Relaxed crystal structures

RbMg4Sb3 (P4/mmm), relaxed in r2SCAN+rVV10:
{"group": "P4/mmm", "cell": {"a": 4.693, "c": 11.165}, "sites": [["Rb", "1a", 0, 0, 0], ["Mg", "4i", 0, 0.5, 0.3368], ["Sb", "1b", 0, 0, 0.5], ["Sb", "2h", 0.5, 0.5, 0.1983]]}

RbSb (P212121), relaxed in r2SCAN+rVV10:
{"group": "P2_12_12_1", "cell": {"a": 7.288, "b": 7.188, "c": 12.782}, "sites": [["Rb", "4a", 0.4114, 0.9256, 0.0344], ["Rb", "4a", 0.149, 0.659, 0.3323], ["Sb", "4a", 0.3039, 0.1607, 0.283], ["Sb", "4a", 0.4194, 0.4269, 0.1286]]}

Sr2Sb (I4/mmm), relaxed in r2SCAN+rVV10:
{"group": "I4/mmm", "cell": {"a": 5.008, "c": 17.743}, "sites": [["Sr", "4c", 0, 0.5, 0], ["Sr", "4e", 0, 0, 0.3221], ["Sb", "4e", 0, 0, 0.1348]]}

Mg2Sb (P-3m1), relaxed in r2SCAN+rVV10:
{"group": "P-3m1", "cell": {"a": 4.579, "c": 9.81}, "sites": [["Mg", "2c", 0, 0, 0.1462], ["Mg", "2d", "1/3", "2/3", 0.5967], ["Sb", "2d", "1/3", "2/3", 0.2983]]}

CaMgSb (I4/mmm), relaxed in r2SCAN+rVV10:
{"group": "I4/mmm", "cell": {"a": 4.442, "c": 16.063}, "sites": [["Mg", "4c", 0, 0.5, 0], ["Ca", "4e", 0, 0, 0.3319], ["Sb", "4e", 0, 0, 0.1321]]}

LiAlSb (P-3m1), relaxed in r2SCAN+rVV10:
{"group": "P-3m1", "cell": {"a": 4.345, "c": 8.837}, "sites": [["Al", "2c", 0, 0, 0.1438], ["Li", "2d", "1/3", "2/3", 0.5934], ["Sb", "2d", "1/3", "2/3", 0.2676]]}

KLiAl2Sb2 (P3m1), relaxed in r2SCAN:
{"group": "P3m1", "cell": {"a": 4.363, "c": 10.115}, "sites": [["K", "1a", 0, 0, 0.5], ["Al", "1a", 0, 0, 0.1282], ["Al", "1a", 0, 0, 0.8643], ["Sb", "1b", "1/3", "2/3", 0.2355], ["Sb", "1c", "2/3", "1/3", 0.7554], ["Li", "1c", "2/3", "1/3", 0.0232]]}

KLiIn2Sb2 (P3m1), relaxed in r2SCAN:
{"group": "P3m1", "cell": {"a": 4.569, "c": 10.405}, "sites": [["K", "1a", 0, 0, 0.5], ["In", "1a", 0, 0, 0.1367], ["In", "1a", 0, 0, 0.8583], ["Sb", "1b", "1/3", "2/3", 0.2511], ["Sb", "1c", "2/3", "1/3", 0.7437], ["Li", "1c", "2/3", "1/3", 0.0156]]}

KLiAl2Sb2 (P-6m2), relaxed in r2SCAN+rVV10:
{"group": "P-6m2", "cell": {"a": 4.307, "c": 10.238}, "sites": [["K", "1f", "2/3", "1/3", 0.5], ["Li", "1c", "1/3", "2/3", 0], ["Al", "2g", 0, 0, 0.1392], ["Sb", "2h", "1/3", "2/3", 0.253]]}

KLiAl2Sb2 (P-6m2), relaxed in r2SCAN+rVV10:
{"group": "P-6m2", "cell": {"a": 4.346, "c": 9.876}, "sites": [["K", "1f", "2/3", "1/3", 0.5], ["Li", "1e", "2/3", "1/3", 0], ["Al", "2g", 0, 0, 0.136], ["Sb", "2h", "1/3", "2/3", 0.2414]]}

CsLiAl2Sb2 (P3m1), relaxed in r2SCAN:
{"group": "P3m1", "cell": {"a": 4.399, "c": 10.786}, "sites": [["Cs", "1a", 0, 0, 0.5], ["Al", "1a", 0, 0, 0.1195], ["Al", "1a", 0, 0, 0.8724], ["Sb", "1b", "1/3", "2/3", 0.2187], ["Sb", "1c", "2/3", "1/3", 0.772], ["Li", "1c", "2/3", "1/3", 0.0233]]}

KLiGa2Sb2 (P3m1), relaxed in r2SCAN+rVV10:
{"group": "P3m1", "cell": {"a": 4.302, "c": 9.936}, "sites": [["K", "1a", 0, 0, 0.5], ["Ga", "1a", 0, 0, 0.1227], ["Ga", "1a", 0, 0, 0.8681], ["Sb", "1b", "1/3", "2/3", 0.2361], ["Sb", "1c", "2/3", "1/3", 0.7563], ["Li", "1c", "2/3", "1/3", 0.0298]]}
